Relaxed point defects in MgZnS2 (P-4m2)

Each is one defect in a periodic cell, named by the atoms that it adds and removes. Nearby atoms may have rearranged, and its site needn't be the most stable one. Unless it was free, the lattice is the bulk crystal's, which may come from another functional.

One interstitial S atom (Mg12S25Zn12), relaxed in r2SCAN:
49
Lattice="-3.8998 -7.7996 -5.548 3.8998 -7.7996 5.548 -7.7996 3.8998 5.548" pbc="T T T"
Zn -6.201 -5.842 -2.489
S -1.965 -11.669 -1.56
S -5.872 -7.819 -1.357
S -1.901 -7.816 -1.355
S -5.905 -3.859 -1.359
S -1.927 -3.849 -1.365
Mg -3.846 -11.734 -0.003
Mg -3.911 -3.882 0.042
Mg -7.905 -3.832 0.038
Mg -7.826 -7.795 0.079
Mg -3.886 -7.787 0.051
Mg 0.012 -3.848 0.093
S -1.037 -13.652 1.147
S -3.89 -9.777 1.434
S -0.002 -5.861 1.444
S -7.812 -5.795 1.447
S -0.042 -9.85 1.452
S -3.874 -5.827 1.468
S -7.608 -1.921 1.517
S -3.825 -1.928 1.482
S 0.015 -1.85 1.473
Zn -5.846 -9.759 2.733
Zn 1.904 -9.797 2.73
Zn -5.841 -5.812 2.732
Zn -1.975 -9.763 2.776
Zn -9.738 -5.791 2.767
Zn -1.926 -5.848 2.786
Zn -1.903 -1.934 2.806
Zn -5.706 -1.937 2.852
Zn -9.393 -1.93 3.073
S -5.87 -11.738 4.006
S 1.901 -7.857 4.008
S -5.828 -7.769 3.987
S -1.95 -7.81 4.079
S -5.822 -3.911 4.111
S -1.914 -3.898 4.104
S -5.859 0.004 4.163
Mg -7.796 -7.809 5.434
Mg -3.926 -7.84 5.515
Mg 0.008 -7.805 5.541
Mg -3.868 -3.925 5.547
Mg -7.74 -3.957 5.615
S -6.737 -9.735 6.696
S -3.978 -5.899 6.959
S -0.179 -5.875 7.017
S -3.91 -1.98 6.999
Zn -2.095 -5.905 8.323
Zn -5.858 -1.972 8.303
Mg -3.933 -3.893 11.002

One interstitial S atom (Mg12S25Zn12, charge +2), relaxed in r2SCAN:
49
Lattice="-3.8998 -7.7996 -5.548 3.8998 -7.7996 5.548 -7.7996 3.8998 5.548" pbc="T T T"
Zn -2.177 -5.914 -2.752
Zn -2.018 -9.768 -2.704
Zn -5.925 -5.828 -2.704
S -1.796 -3.948 -1.583
S -2.041 -11.73 -1.44
S -5.887 -7.794 -1.441
S -2.006 -7.801 -1.439
S -5.712 -3.865 -1.433
Mg -3.665 -3.864 -0.124
Mg -0.123 -11.691 0.027
Mg -0.074 -7.776 0.024
Mg -3.943 -7.747 0.019
Mg 0.019 -3.927 0.028
Mg -7.772 -7.785 0.07
S -9.076 -3.902 0.108
Mg -0.206 0.001 0.069
Mg -6.621 -4.203 0.724
S -8.202 -2.259 1.128
S -0.045 -9.736 1.444
S -4.007 -5.739 1.447
S -3.897 -1.936 1.392
S -0.15 -13.64 1.463
S -3.902 -9.694 1.468
S -0.073 -5.846 1.467
S -0.022 -1.972 1.458
S -7.714 -6.057 1.749
Zn -5.888 -9.497 2.592
Zn 1.885 -9.748 2.741
Zn -1.956 -9.706 2.8
Zn 1.864 -5.866 2.797
Zn -2.004 -5.79 2.784
Zn -1.934 -1.937 2.783
Zn -5.761 -5.962 3.001
Zn -5.338 -1.907 3.126
S -6.217 -11.513 3.867
S -1.999 -7.756 4.078
S 1.84 -7.833 4.079
S -5.89 -3.875 4.106
S -2.018 -3.864 4.105
S -5.815 0.066 4.131
S -5.895 -7.865 4.218
Mg -3.906 -7.841 5.501
Mg -0.071 -7.712 5.544
Mg -3.921 -3.941 5.589
Mg -0.069 -3.852 5.563
S -3.938 -5.922 6.994
S -0.04 -5.789 7.041
S -3.99 -1.971 6.996
Zn -1.98 -5.887 8.234

One interstitial S atom (Mg12S25Zn12, charge +4), loosely relaxed in r2SCAN:
49
Lattice="-3.8998 -7.7996 -5.548 3.8998 -7.7996 5.548 -7.7996 3.8998 5.548" pbc="T T T"
Zn -6.163 -5.865 -2.601
S -5.838 -7.795 -1.414
S -5.81 -3.931 -1.449
S -1.91 -3.889 -1.44
S -1.867 -7.816 -1.311
S -1.598 -11.938 -1.145
Mg -0.108 -0.205 -0.09
Mg -7.76 -3.975 -0.036
Mg -3.843 -3.932 -0.013
Mg 0.019 -3.873 0.046
Mg -3.941 -7.859 0.057
Mg -3.907 -11.799 0.165
Mg -0.016 -7.579 0.393
S -0.038 -9.777 1.377
S 0.021 -13.642 1.464
S -3.904 -9.798 1.491
S -3.789 -5.88 1.468
S -7.723 -2.12 1.523
S -3.915 -2.065 1.54
S -0.061 -1.952 1.544
S -7.769 -5.924 1.618
S -0.008 -5.646 1.688
Zn -9.825 -5.282 2.431
Zn -5.68 -5.305 2.428
Zn -5.826 -10.088 2.689
Zn -1.944 -9.784 2.761
Zn -5.81 -1.986 2.874
Zn -2.027 -1.967 2.884
Zn -1.958 -5.841 2.986
Zn -9.426 -1.919 2.989
S -2.069 -7.866 4.117
S 1.816 -7.921 4.112
S -5.853 -11.874 4.16
S -1.903 -3.882 4.215
S -5.827 -0.094 4.199
S -5.947 -4.015 4.264
S -6.111 -8.115 4.374
Mg -7.702 -6.119 4.452
S -7.775 -9.219 5.063
Mg -0.12 -7.943 5.589
Mg -3.865 -4.007 5.618
Mg -3.873 -0.113 5.616
Mg -3.874 -7.93 5.726
S -0.078 -5.983 7.028
S -3.917 -5.943 7.044
S -3.906 -2.049 7.071
Zn -5.898 -5.908 8.239
Zn -5.842 -2.162 8.314
Zn -1.998 -6.017 8.361

One interstitial S atom (Mg12S25Zn12, charge +1, atomic moments summing to 0.7 μB), relaxed in r2SCAN:
49
Lattice="-3.8998 -7.7996 -5.548 3.8998 -7.7996 5.548 -7.7996 3.8998 5.548" pbc="T T T"
Zn -6.283 -5.838 -2.465
S -1.978 -11.714 -1.517
S -5.851 -7.816 -1.394
S -1.913 -7.811 -1.372
S -5.883 -3.884 -1.357
S -1.924 -3.861 -1.338
Mg -7.798 -7.836 0.087
Mg -3.891 -7.802 0.063
Mg 0.047 -7.835 0.093
Mg -7.861 -3.901 0.073
Mg -3.909 -3.93 0.081
Mg 0.032 -3.865 0.121
S -1 -13.648 1.127
S -3.889 -9.79 1.453
S -0.043 -9.822 1.489
S -7.78 -5.859 1.495
S -3.876 -5.872 1.514
S -0.012 -5.862 1.482
S -7.611 -1.967 1.537
S -3.835 -1.964 1.498
S 0.022 -1.877 1.51
Zn -5.839 -9.818 2.749
Zn 1.922 -9.814 2.747
Zn -1.988 -9.769 2.803
Zn -5.823 -5.851 2.798
Zn -1.929 -5.869 2.833
Zn -9.719 -5.818 2.781
Zn -1.918 -1.974 2.818
Zn -5.697 -1.981 2.886
Zn -9.307 -1.912 3.127
S -5.83 -11.775 4.044
S 1.915 -7.878 4.031
S -5.803 -7.85 4.06
S -1.935 -7.833 4.108
S -1.931 -3.916 4.129
S -5.83 -3.945 4.152
S -5.843 -0.036 4.186
Mg -7.798 -7.689 5.425
Mg -3.872 -7.854 5.56
Mg 0.015 -7.854 5.552
Mg -3.872 -3.95 5.581
Mg 0.014 -3.937 5.564
S -6.767 -9.742 6.706
S -3.951 -5.92 7
S -0.163 -5.904 7.017
S -3.901 -2.005 7.029
Zn -5.856 -2.01 8.312
Zn -2.071 -5.947 8.362
Mg -3.912 -3.971 10.989

One interstitial S atom (Mg12S25Zn12, charge +3, atomic moments summing to 0.7 μB), loosely relaxed in r2SCAN:
49
Lattice="-3.8998 -7.7996 -5.548 3.8998 -7.7996 5.548 -7.7996 3.8998 5.548" pbc="T T T"
S -3.698 -6.083 -3.872
Zn -2.143 -9.63 -2.867
Zn -6.064 -5.873 -2.625
S -1.988 -11.564 -1.51
S -1.894 -3.895 -1.466
S -5.829 -7.818 -1.429
S -5.81 -3.929 -1.442
S -1.872 -7.867 -1.322
Mg -3.917 -7.837 0.048
Mg -7.768 -4.006 0.007
Mg -3.825 -3.903 -0.032
Mg -3.894 -11.688 0.054
Mg -7.74 -7.897 0.078
Mg -0.045 -7.622 0.344
S -0.033 -9.792 1.398
S -3.937 -9.752 1.521
S -3.804 -5.848 1.452
S -7.69 -2.126 1.539
S -3.934 -2.022 1.501
S -0.122 -1.913 1.458
S -7.774 -5.933 1.605
S -0.038 -5.671 1.61
Zn -5.72 -5.338 2.413
Zn -5.861 -10.064 2.719
Zn -1.957 -9.782 2.762
Zn 1.929 -5.83 2.831
Zn -2.037 -1.99 2.835
Zn -1.954 -5.814 2.945
Zn -5.792 -2.016 2.894
Zn -9.422 -1.987 3.006
S -5.804 -11.893 4.119
S -2.049 -7.844 4.105
S 1.833 -7.836 4.054
S -1.978 -3.874 4.2
S -5.791 -0.094 4.183
S -5.947 -4.055 4.266
S -6.08 -8.244 4.53
Mg -7.759 -6.289 4.5
S -7.727 -9.171 5.384
Mg -0.076 -7.882 5.56
Mg -3.898 -3.984 5.644
Mg -7.777 0.035 5.564
Mg -3.814 -7.929 5.758
S 0.011 -5.902 6.975
S -3.883 -5.932 7.059
S -3.928 -2.023 7.093
Zn -1.911 -6.017 8.329
Zn -5.884 -5.881 8.253
Mg -3.967 -4.088 10.9
